Relaxed structures from a DFT study of an O vacancy near the interface of monoclinic HfO2(001) on amorphous SiO2

They can include metastable forms and reference structures, such as a clean host or a free molecule. Learned potentials proposed many of the starting structures, and made any amorphous part.

A periodic cell (Hf50O177Si39, charge -2), relaxed in HSE06:
266
Lattice="11.4649 0 0 0.1224 11.5557 0 0 0 26.6217" pbc="T T T"
O 10.502 1.746 0.126
O 0.526 3.978 0.06
O 2.585 8.678 0.135
O 7.949 8.719 0.059
O 3.484 11.28 0.105
O 1.153 6.616 0.172
O 6.184 4.164 0.305
O 9.645 5.15 0.506
O 7.501 0.223 0.626
O 2.807 2.245 0.585
Hf 5.716 11.375 0.728
O 5.345 7.112 0.846
Hf 3.413 6.831 0.943
Hf 10.495 8.945 1.065
Hf 0.792 2.185 1.245
Hf 7.812 4.459 1.23
Hf 4.762 3.238 1.413
Hf 9.141 0.743 1.461
Hf 0.107 5.501 1.555
Hf 6.886 7.965 1.63
O 3.604 4.92 1.74
Hf 2.453 10.093 1.652
O 1.161 0.232 1.788
O 8.322 2.649 1.844
O 10.435 7.131 1.942
O 5.963 9.72 1.911
O 0.745 8.984 2.089
O 5.527 1.486 2.379
O 7.744 6.125 2.455
O 10.169 10.697 2.468
O 0.945 3.751 2.552
O 3.369 8.385 2.563
O 4.023 11.026 2.707
O 10.845 1.743 2.754
O 6.316 4.018 2.832
O 1.69 6.304 2.758
O 8.611 8.635 2.819
O 8.143 0.53 3.315
O 3.648 2.926 3.279
O 10.352 5.064 3.288
O 5.956 7.59 3.528
Hf 7.153 2.28 3.68
Hf 2.618 4.665 3.666
Hf 9.449 6.929 3.71
Hf 4.875 9.337 3.735
Hf 0.407 11.523 3.718
O 1.827 10.099 3.873
Hf 3.998 1.081 4.012
Hf 1.686 8.059 4.009
Hf 8.69 10.256 4.098
Hf 10.876 3.321 4.16
Hf 6.309 5.697 4.154
O 1.949 1.061 4.322
O 8.868 3.011 4.532
O 4.322 5.422 4.465
O 11.179 7.655 4.486
O 6.673 10.039 4.488
O 5.879 1.316 5.057
O 1.305 3.655 5.122
O 8.207 5.901 5.133
O 3.663 8.239 5.144
O 10.574 10.508 5.082
O 11.167 1.417 5.349
O 4.385 10.734 5.33
O 6.606 3.771 5.392
O 2.043 6.068 5.37
O 8.931 8.357 5.426
O 3.625 2.006 5.955
O 10.501 4.336 5.992
O 1.359 8.774 6.023
O 8.299 11.277 5.957
O 5.95 6.579 6.066
Hf 1.62 1.769 6.257
Hf 8.486 4.043 6.332
Hf 3.9 6.392 6.319
Hf 10.84 8.604 6.341
Hf 6.283 10.971 6.277
Hf 9.91 0.401 6.71
Hf 5.33 2.768 6.715
Hf 3.076 9.651 6.657
Hf 0.781 5.064 6.754
Hf 7.682 7.338 6.787
O 2.061 11.418 6.957
O 8.966 2.218 7.145
O 4.341 4.54 7.123
O 6.706 9.122 7.113
O 11.236 6.8 7.197
O 6.217 1.058 7.675
O 1.661 3.361 7.719
O 10.872 10.261 7.665
O 8.559 5.649 7.784
O 3.994 7.969 7.756
O 4.772 10.536 7.911
O 0.103 1.298 7.959
O 7.023 3.625 7.997
O 2.429 5.938 8.017
O 9.349 8.184 8.066
O 8.839 0.078 8.547
O 2.047 9.338 8.514
O 4.307 2.456 8.566
O 11.164 4.702 8.636
O 6.657 7.039 8.7
Hf 1.086 11.11 8.844
Hf 7.911 1.863 8.891
Hf 3.317 4.219 8.939
Hf 5.652 8.815 8.907
Hf 10.224 6.492 9.047
Hf 4.71 0.598 9.259
Hf 0.161 2.889 9.36
Hf 7.098 5.205 9.417
Hf 2.488 7.57 9.409
Hf 9.377 9.824 9.355
O 2.7 0.301 9.619
O 7.385 9.536 9.733
O 9.637 2.438 9.876
O 5.091 4.906 9.853
O 0.516 7.136 9.883
O 11.258 10.129 10.205
O 6.591 0.83 10.261
O 2.019 3.178 10.307
O 8.949 5.373 10.404
O 4.412 7.739 10.386
O 7.329 3.287 10.529
O 5.126 10.23 10.495
O 0.463 0.986 10.551
O 2.819 5.599 10.617
O 9.686 7.897 10.759
O 4.322 1.601 11.072
O 2.101 8.824 11.1
O 8.97 10.929 11.16
O 11.249 3.868 11.26
Hf 2.324 1.213 11.494
O 6.706 6.122 11.532
Hf 9.211 3.622 11.57
Hf 4.703 5.931 11.596
Hf 7.056 10.444 11.588
Hf 0.112 8.243 11.691
Hf 6.128 2.191 11.78
Hf 10.761 11.519 11.824
Hf 3.839 9.457 11.871
Hf 1.553 4.583 12.009
O 2.997 11.13 12.314
Hf 8.41 7.025 12.375
O 7.514 8.75 12.388
O 5.006 3.85 12.479
O 1.452 6.86 12.554
O 11.036 9.827 12.713
O 9.631 1.631 12.797
O 2.538 2.882 12.841
O 7.19 0.659 12.881
O 7.611 3.059 13.039
O 3.986 7.719 13.001
O 9.345 4.934 13.078
O 5.437 10.499 13.074
O 0.681 0.65 13.164
O 10.485 7.06 13.196
O 3.285 5.389 13.255
Si 3.994 3.104 13.526
O 4.78 1.6 13.605
Si 8.242 1.689 13.632
Si 2.703 6.876 13.569
O 0.48 4.772 13.651
Si 10.585 5.561 13.925
Si 5.024 0.048 14.215
O 1.595 9.81 14.275
O 8.073 6.914 14.374
Si 0.809 11.265 14.46
O 3.893 3.519 15.043
O 2.28 7.386 15.052
O 10.767 11.001 15.053
O 3.902 11.077 15.059
O 8.187 1.658 15.26
O 6.125 0.216 15.378
O 10.38 5.311 15.523
Si 1.612 8.783 15.535
O 8.964 9.085 15.585
O 1.482 0.373 15.735
Si 8.24 7.63 15.783
O 11.539 8.651 15.995
Si 10.348 9.766 16.018
Si 6.881 1.354 16.218
Si 2.889 11.108 16.294
O 5.986 2.704 16.428
Si 4.6 3.555 16.477
O 6.793 7.814 16.459
O 2.481 9.57 16.667
O 4.792 5.123 16.792
O 9.063 6.859 16.982
Si 10.267 5.79 17.055
O 3.519 2.936 17.494
O 0.196 6.474 17.503
O 10.219 10.351 17.501
O 3.401 0.297 17.567
O 7.201 0.749 17.681
O 4.587 7.671 17.672
Si 6.094 8.282 17.817
Si 4.222 6.11 17.946
O 6.322 9.87 17.893
O 2.645 5.939 18.137
O 10.025 4.65 18.226
Si 3.076 1.668 18.371
O 1.505 1.688 18.708
Si 1.213 6.34 18.74
Si 7.03 11.068 18.716
Si 10.061 10.594 19.073
O 6.649 7.674 19.223
O 4.998 5.627 19.27
O 8.466 10.69 19.379
O 10.729 0.385 19.456
O 1.331 7.736 19.517
O 3.984 1.721 19.686
Si 10.713 4.374 19.704
O 0.642 5.202 19.731
Si 0.394 1.455 19.869
O 10.754 9.382 19.891
O 5.951 11.391 19.866
O 11.054 2.835 20.01
Si 6.141 6.408 20.097
O 7.386 5.438 20.353
Si 0.741 8.903 20.441
O 1.825 10.118 20.402
Si 4.819 0.781 20.693
O 9.787 4.84 20.939
O 1.189 0.965 21.21
O 5.824 1.708 21.529
O 5.44 6.804 21.504
O 3.801 11.521 21.534
Si 8.327 4.991 21.593
Si 2.2 11.19 21.576
O 5.242 4.191 22
O 0.585 8.408 21.966
O 7.754 3.556 22.151
Si 6.246 2.989 22.402
Si 5.032 5.685 22.611
O 8.295 6.156 22.722
O 1.734 10.511 22.98
O 3.529 5.779 23.117
Si 0.797 9.197 23.371
O 6.053 2.467 23.922
O 6.012 5.824 23.877
O 10.817 9.671 23.909
Si 7.417 6.586 24.05
O 7.125 8.162 24.218
O 10.245 0.566 24.356
O 11.206 2.935 24.439
O 1.687 4.632 24.399
O 1.416 8.232 24.488
O 3.547 1.417 24.626
Si 3.188 5.162 24.593
O 8.37 10.355 24.551
O 10.689 5.49 24.81
Si 9.916 10.63 24.839
Si 4.811 2.428 24.944
O 4.13 3.88 24.953
Si 0.285 4.33 25.088
Si 11.12 1.557 25.236
Si 7.312 9.373 25.317
O 8.16 6.011 25.356
O 1.168 1.068 25.716
O 3.467 6.233 25.7
O 5.997 10.206 25.725
Si 9.729 6.356 25.883
Si 2.804 1.064 26.031
Si 1.096 8.169 26.133
O 5.226 1.831 26.403
O 10.161 10.597 26.442

A periodic cell (Hf100O355Si78, charge +2), relaxed in HSE06:
533
Lattice="11.5873 11.5557 0 -11.3424 11.5557 0 0 0 26.6217" pbc="T T T"
O 0.647 4.084 0.029
O 8.124 8.795 0.043
O -8.051 11.225 0.045
O -0.929 1.889 0.099
O 2.903 8.628 0.108
O -3.517 8.795 0.096
O 3.536 11.308 0.114
O -0.795 13.306 0.081
O 1.196 6.744 0.226
O 2.604 19.897 0.222
O -5.116 15.687 0.309
O 6.354 15.726 0.34
O -1.727 16.787 0.339
O 0.488 20.881 0.331
O -1.751 5.278 0.5
O 0.619 9.309 0.529
O -8.505 13.784 0.533
O 2.897 13.828 0.537
O -6.05 7.1 0.603
O -3.863 11.761 0.62
Hf -5.746 11.385 0.683
O 7.578 11.852 0.677
O 5.441 7.036 0.771
Hf 5.692 11.399 0.761
Hf 3.526 6.768 1.028
Hf -1.445 8.989 0.984
Hf 3.707 18.336 1.093
Hf -1.4 20.757 1.125
Hf 0.831 2.233 1.216
Hf 0.925 13.742 1.216
Hf -3.626 4.504 1.254
Hf -3.544 15.997 1.276
Hf -2.195 12.301 1.403
Hf 9.249 12.422 1.416
Hf -6.581 14.725 1.397
Hf 4.926 14.752 1.43
Hf -9.095 10.079 1.537
Hf 0.165 5.577 1.58
Hf -4.647 7.968 1.64
Hf 6.837 7.97 1.647
Hf 2.433 10.082 1.563
Hf 0.134 17.085 1.565
O 3.677 4.87 1.794
O -10.158 11.837 1.763
O 1.354 11.856 1.804
O -2.991 14.194 1.808
O 8.482 14.269 1.85
O 3.86 16.47 1.839
O -5.586 9.719 1.9
O 5.939 9.723 1.929
O -0.818 18.907 1.88
O -0.806 7.337 2.018
O -3.719 6.174 2.436
O -1.312 10.664 2.401
O 10.115 10.719 2.419
O -5.855 12.971 2.367
O 5.621 13.014 2.41
O -3.567 17.726 2.42
O 0.931 3.774 2.537
O 1.008 15.342 2.498
O -8.156 8.362 2.554
O 3.313 8.368 2.589
O 1.785 17.863 2.566
O -0.605 1.737 2.741
O -2.853 8.646 2.709
O -0.5 13.274 2.73
O 1.745 6.263 2.8
O 8.601 8.702 2.764
O -7.64 10.926 2.753
O 3.922 10.959 2.768
O -5 15.545 2.828
O 6.458 15.562 2.843
O -1.062 16.642 3.118
O -1.132 5.102 3.21
O -7.781 14.38 3.221
O 3.653 14.4 3.233
O 1.305 21.25 3.18
O 1.278 9.726 3.28
O -3.185 12.08 3.275
O 8.293 12.135 3.31
O -5.645 7.523 3.41
O 5.927 7.567 3.47
Hf 2.648 4.595 3.706
Hf -1.951 6.96 3.713
Hf -6.608 9.342 3.741
Hf 0.357 11.533 3.666
Hf -11.109 11.573 3.676
Hf -4.177 13.808 3.698
Hf 7.281 13.854 3.738
Hf 2.744 16.16 3.653
Hf -1.887 18.539 3.7
Hf 4.864 9.336 3.763
Hf -7.358 12.585 4.029
Hf 1.789 7.919 4.149
Hf -2.785 10.273 4.105
Hf 4.105 12.6 4.054
Hf 1.882 19.48 4.106
Hf -0.591 3.356 4.166
Hf -5.15 5.675 4.179
Hf 8.638 10.332 4.157
Hf -0.476 14.864 4.157
Hf -5.022 17.229 4.177
O -9.39 12.313 4.407
O 2.075 12.325 4.42
O -2.586 3.034 4.527
O 4.34 5.372 4.487
O -4.795 9.981 4.466
O 6.658 10.028 4.5
O -2.473 14.576 4.497
O 4.436 16.911 4.485
O -0.123 19.096 4.49
O -0.22 7.541 4.57
O -0.907 10.547 5.049
O 10.548 10.564 5.04
O -5.468 12.854 5.029
O 1.323 3.625 5.098
O -3.251 5.93 5.1
O -7.83 8.246 5.131
O 5.995 12.871 5.063
O 1.436 15.184 5.068
O -3.114 17.486 5.082
O 3.666 8.242 5.166
O -0.289 1.465 5.338
O -7.072 10.715 5.327
O -0.18 13.028 5.327
O 2.167 17.637 5.303
O 2.085 6.067 5.41
O -2.492 8.376 5.366
O 4.382 10.721 5.352
O -4.719 15.322 5.384
O 6.743 15.332 5.397
O -2.375 19.936 5.366
O 1.482 20.542 5.844
O -0.951 4.394 5.949
O 1.377 8.96 5.921
O -3.178 11.294 5.912
O -7.734 13.59 5.885
O 3.728 13.597 5.91
O -0.842 15.956 5.9
O -5.517 6.613 6.021
O 5.97 6.582 6.039
O 8.28 11.305 5.957
Hf 1.609 1.739 6.297
Hf -5.173 10.952 6.299
Hf 6.27 10.966 6.334
Hf 1.73 13.284 6.293
Hf -2.854 15.602 6.346
Hf 4.046 17.91 6.349
Hf -0.486 20.18 6.326
Hf -2.965 4.055 6.362
Hf 3.939 6.353 6.389
Hf -0.6 8.612 6.354
Hf -8.354 9.652 6.733
Hf -1.434 11.966 6.719
Hf 10.041 11.981 6.734
Hf -6.017 14.302 6.724
Hf 5.448 14.311 6.739
Hf 0.786 5.066 6.801
Hf -3.761 7.347 6.792
Hf 3.113 9.65 6.758
Hf 0.893 16.617 6.765
Hf -3.642 18.907 6.797
O -9.316 11.441 7.032
O 2.145 11.441 7.044
O 4.376 4.526 7.139
O -4.735 9.124 7.104
O 6.718 9.122 7.107
O -2.358 13.792 7.125
O 9.111 13.797 7.147
O 4.503 16.1 7.136
O -0.134 6.854 7.242
O -0.02 18.413 7.19
O -0.579 10.272 7.643
O -0.458 21.821 7.628
O 1.659 3.345 7.712
O -7.462 7.954 7.741
O -5.13 12.596 7.652
O 6.332 12.606 7.678
O 1.777 14.911 7.69
O -2.769 17.207 7.743
O -2.889 5.657 7.755
O 4.008 7.953 7.769
O 0.116 1.279 7.95
O -6.681 10.51 7.917
O 4.789 10.518 7.937
O 0.233 12.84 7.941
O 2.459 5.909 8.036
O -2.106 8.186 8.027
O -4.313 15.17 7.987
O 7.154 15.175 7.998
O 2.563 17.474 7.978
O -1.979 19.744 8.015
O 2.014 9.3 8.509
O -2.514 11.631 8.507
O 8.966 11.639 8.525
O -7.059 13.981 8.531
O 4.403 13.995 8.543
O 2.116 20.843 8.462
O -0.301 4.702 8.613
O -0.189 16.257 8.572
O -4.798 7.029 8.661
O 6.678 7.035 8.671
Hf -5.792 8.803 8.939
Hf -10.365 11.107 8.879
Hf 1.093 11.111 8.885
Hf -3.426 13.424 8.906
Hf 8.04 13.424 8.921
Hf 3.332 4.205 8.98
Hf 5.671 8.804 8.953
Hf 3.446 15.771 8.961
Hf -1.23 6.508 9.077
Hf -1.109 18.065 9.051
Hf -6.64 12.147 9.289
Hf 4.822 12.156 9.306
Hf 0.162 2.891 9.387
Hf -4.361 5.205 9.441
Hf -2.088 9.824 9.368
Hf 9.38 9.822 9.365
Hf 0.282 14.45 9.369
Hf -4.238 16.759 9.436
Hf 2.615 19.109 9.438
Hf 2.49 7.552 9.468
O -4.075 9.533 9.73
O 7.392 9.544 9.725
O -8.633 11.808 9.666
O 2.828 11.819 9.669
O -6.243 16.452 9.85
O -1.822 2.429 9.878
O 0.529 7.099 9.927
O -1.701 13.993 9.861
O 5.218 16.447 9.857
O 0.651 18.655 9.889
O -0.208 10.137 10.202
O -4.754 12.406 10.248
O -0.082 21.693 10.189
O 2.027 3.183 10.311
O 6.711 12.403 10.265
O 2.147 14.743 10.292
O -2.495 5.359 10.369
O -7.034 7.738 10.37
O 4.432 7.741 10.389
O -2.367 16.927 10.366
O 0.474 0.994 10.548
O -6.325 10.234 10.504
O 5.138 10.233 10.513
O 0.589 12.554 10.546
O -3.998 14.849 10.527
O 7.462 14.846 10.538
O 2.84 5.605 10.629
O 2.953 17.169 10.598
O -1.774 7.915 10.727
O -1.647 19.477 10.7
O 2.113 8.833 11.107
O -2.498 10.956 11.129
O 8.975 10.953 11.135
O -7.023 13.173 11.066
O 4.44 13.177 11.077
O 2.238 20.397 11.066
O -0.088 15.436 11.229
O -0.21 3.866 11.252
O -4.746 6.127 11.508
Hf -9.02 12.78 11.541
Hf 2.44 12.773 11.539
O -4.619 17.675 11.494
Hf -2.249 3.624 11.593
Hf 4.714 5.927 11.622
Hf -4.408 10.472 11.607
Hf 7.064 10.473 11.606
Hf -2.121 15.185 11.584
Hf 4.834 17.484 11.614
Hf 0.11 8.252 11.717
Hf 0.232 19.814 11.684
Hf -0.712 11.538 11.833
Hf 10.757 11.546 11.833
Hf -5.213 13.763 11.795
Hf 6.251 13.763 11.811
Hf -7.616 9.479 11.889
Hf 3.855 9.472 11.906
Hf 1.555 4.598 12.037
Hf 1.68 16.156 12.016
O -8.459 11.141 12.335
O 3.015 11.142 12.341
Hf -3.07 7.049 12.422
O -3.956 8.776 12.383
O 7.522 8.769 12.367
Hf -2.946 18.594 12.398
O -6.327 15.431 12.459
O 5.131 15.421 12.487
O 1.578 18.436 12.537
O 1.459 6.867 12.565
O -0.465 9.839 12.705
O -0.315 21.396 12.686
O -1.707 13.218 12.783
O 9.755 13.212 12.802
O 2.556 2.908 12.869
O -4.135 12.238 12.87
O 7.328 12.235 12.884
O 2.667 14.46 12.85
O -7.469 7.718 12.978
O 4.004 7.704 12.992
O -3.726 14.635 13.037
O 7.739 14.633 13.05
O -2.134 4.972 13.064
O -6.026 10.542 13.08
O 5.456 10.526 13.075
O -1.993 16.514 13.073
O -0.991 7.085 13.185
O -10.65 12.224 13.152
O 0.81 12.203 13.154
O 3.4 16.959 13.239
O -0.873 18.645 13.157
O 3.285 5.39 13.256
O 0.456 4.782 13.641
Si 2.713 6.881 13.584
O -6.558 13.193 13.61
O 4.892 13.169 13.619
Si -3.091 13.269 13.641
Si -7.325 14.712 13.551
Si 4.121 14.683 13.555
O 0.59 16.346 13.624
Si 2.826 18.449 13.564
Si 8.369 13.265 13.659
Si -0.892 5.587 13.927
Si -0.753 17.158 13.918
Si -6.317 11.638 14.241
Si 5.152 11.612 14.24
O 1.59 9.809 14.261
O 1.72 21.391 14.255
O -3.425 6.952 14.389
O -3.338 18.474 14.354
Si -10.653 11.288 14.463
Si 0.824 11.273 14.47
O 10.757 11.018 15.014
O -7.33 15.2 15.044
O 2.401 18.966 15.035
O 2.293 7.393 15.057
O -0.678 11.015 15.071
O 3.924 11.025 15.062
O -7.56 11.112 15.081
O 4.049 15.146 15.055
O -3.131 13.234 15.26
O 8.309 13.239 15.28
O -5.201 11.817 15.379
O 6.254 11.804 15.389
O -1.096 5.361 15.513
Si 1.6 8.784 15.531
O 8.957 9.069 15.511
O -0.908 16.992 15.517
Si 1.726 20.362 15.519
O -2.516 9.122 15.56
O 1.648 11.948 15.711
O -9.867 11.95 15.735
Si -3.247 7.678 15.804
Si -3.17 19.211 15.764
O 0.055 8.632 15.949
O 0.182 20.224 15.946
Si -1.118 9.765 16.017
Si -1.019 21.327 15.968
Si -4.432 12.939 16.235
Si 7 12.939 16.246
Si -8.587 11.127 16.31
Si 2.905 11.098 16.296
O 6.735 7.922 16.428
O -4.678 7.861 16.503
O -5.31 14.293 16.458
O 6.104 14.286 16.452
Si 4.718 15.137 16.515
Si -6.688 15.154 16.513
O -9.007 9.588 16.66
O 2.449 9.575 16.67
O 4.912 16.689 16.895
O 4.848 5.133 16.951
Si -1.213 5.832 17.048
O -2.407 6.909 16.982
O -2.397 18.398 16.96
Si -1.126 17.415 17.058
O 10.151 10.347 17.448
O -7.824 14.485 17.428
O 0.177 6.504 17.524
O -1.231 10.288 17.522
O 3.609 14.485 17.479
O -6.927 7.724 17.615
O 3.55 11.844 17.558
O -7.982 11.854 17.603
O 0.168 18.204 17.621
O 4.565 7.692 17.722
O -4.109 12.32 17.688
O 7.308 12.327 17.706
Si -5.436 8.345 17.825
Si 6.068 8.319 17.829
O -5.21 9.934 17.89
Si 4.256 17.742 17.942
Si 4.195 6.142 18.045
O 6.268 9.906 17.967
O 2.664 17.613 18
O -1.313 16.196 18.149
O -1.482 4.664 18.174
O 2.615 5.936 18.168
Si -8.289 13.262 18.348
Si 3.174 13.209 18.351
O 1.48 1.778 18.663
Si -4.447 11.094 18.719
O 1.6 13.181 18.663
Si 1.284 17.948 18.748
Si 1.181 6.335 18.769
Si 7.013 11.104 18.756
Si 10.04 10.61 19.019
Si -1.427 10.548 19.087
O 6.68 7.668 19.199
O -4.967 7.774 19.285
O 4.892 5.747 19.447
O -3.026 10.651 19.373
O 8.461 10.712 19.388
O 10.864 11.943 19.376
O 4.888 17.348 19.375
O -0.64 11.896 19.466
O 1.308 7.705 19.592
Si -0.606 15.899 19.607
O 0.801 16.699 19.649
Si -0.825 4.378 19.654
O 0.574 5.191 19.736
O -7.382 13.339 19.667
O 4.054 13.276 19.684
O 1.449 19.253 19.676
Si 0.356 1.501 19.795
Si 0.489 12.98 19.826
O -0.587 20.957 19.83
O -0.747 9.352 19.949
O -5.507 11.461 19.879
O 5.975 11.466 19.937
O -0.318 14.36 19.933
O -0.507 2.839 19.971
Si 6.174 6.445 20.123
Si -5.493 6.518 20.153
O -4.254 5.516 20.345
O -3.969 16.941 20.281
O -9.643 10.139 20.441
Si 0.711 8.884 20.488
O 1.79 10.101 20.451
Si 0.832 20.505 20.454
Si -6.531 12.415 20.671
Si 4.889 12.366 20.712
O -1.514 16.399 20.846
O -1.805 4.846 20.85
O -10.182 12.592 21.143
O 1.28 12.538 21.189
Si -3.244 5.047 21.509
Si -9.283 11.292 21.535
O -7.681 11.61 21.532
O -5.533 13.365 21.505
Si -2.963 16.564 21.484
O -6.109 6.872 21.626
O 5.692 6.87 21.624
Si 2.158 11.216 21.577
O 3.761 11.528 21.556
O 5.802 13.346 21.596
O 0.578 8.413 22.04
O 0.564 20.136 22.02
O 7.72 15.219 22.128
O 5.138 15.815 22.136
O -3.514 15.169 22.172
O -6.002 15.828 22.16
Si -5.017 14.576 22.415
Si 6.231 14.64 22.422
O -2.912 17.834 22.528
O -3.163 6.222 22.648
Si 5.283 5.778 22.749
Si 5.102 17.321 22.744
O 1.66 10.587 23.013
O -9.812 10.703 22.983
O 3.798 5.964 23.292
Si 0.742 9.273 23.394
Si 0.834 20.98 23.357
O 3.725 17.597 23.512
O -5.378 5.763 23.917
O -0.724 9.669 23.937
O -5.198 13.97 23.924
Si -3.669 18.375 23.857
Si -4.016 6.587 23.981
O 6.142 14.137 23.969
O -4.979 17.437 23.976
O 7.148 8.323 24.129
O -0.569 21.353 24.089
O 1.922 15.987 24.219
O 1.825 4.672 24.3
O -4.367 8.131 24.259
O -1.174 12.113 24.315
O 10.321 12.295 24.326
O 0.081 14.247 24.345
O -0.142 3.015 24.396
O -3.207 10.364 24.491
O 8.291 10.531 24.517
O -0.625 16.663 24.476
O 1.516 20.031 24.485
Si 3.324 5.157 24.61
O 1.37 8.399 24.604
O -7.758 12.956 24.599
O 3.664 13.078 24.644
O -0.627 5.528 24.754
Si -1.667 10.646 24.784
Si 9.815 10.853 24.842
Si 3.248 16.701 24.773
Si -6.466 13.941 24.903
Si 0.551 15.652 24.929
Si 0.455 4.377 25.039
Si 4.935 14.063 25.004
O -7.106 15.411 24.95
O -2.563 18.269 25.055
Si -0.317 1.664 25.204
Si -0.175 12.951 25.213
O 4.297 15.54 25.216
O -3.217 6.016 25.27
Si -4.204 9.37 25.294
Si 7.337 9.46 25.278
Si -1.259 17.576 25.609
O -5.53 10.154 25.733
O 1.308 12.438 25.734
O -10.18 12.643 25.68
O 3.452 6.113 25.841
Si -1.69 6.204 25.753
O 6.013 10.153 25.823
O -1.271 7.714 26.02
Si -8.545 12.607 25.972
Si 2.931 12.619 26.015
Si 1.204 19.754 26.027
O 2.886 17.577 26.056
O 0.087 18.469 26.148
Si 1.403 8.219 26.2
O -1.489 10.695 26.404
O -6.088 13.343 26.385
O 5.362 13.395 26.436
O 9.917 10.871 26.466
O 0.661 15.631 26.582
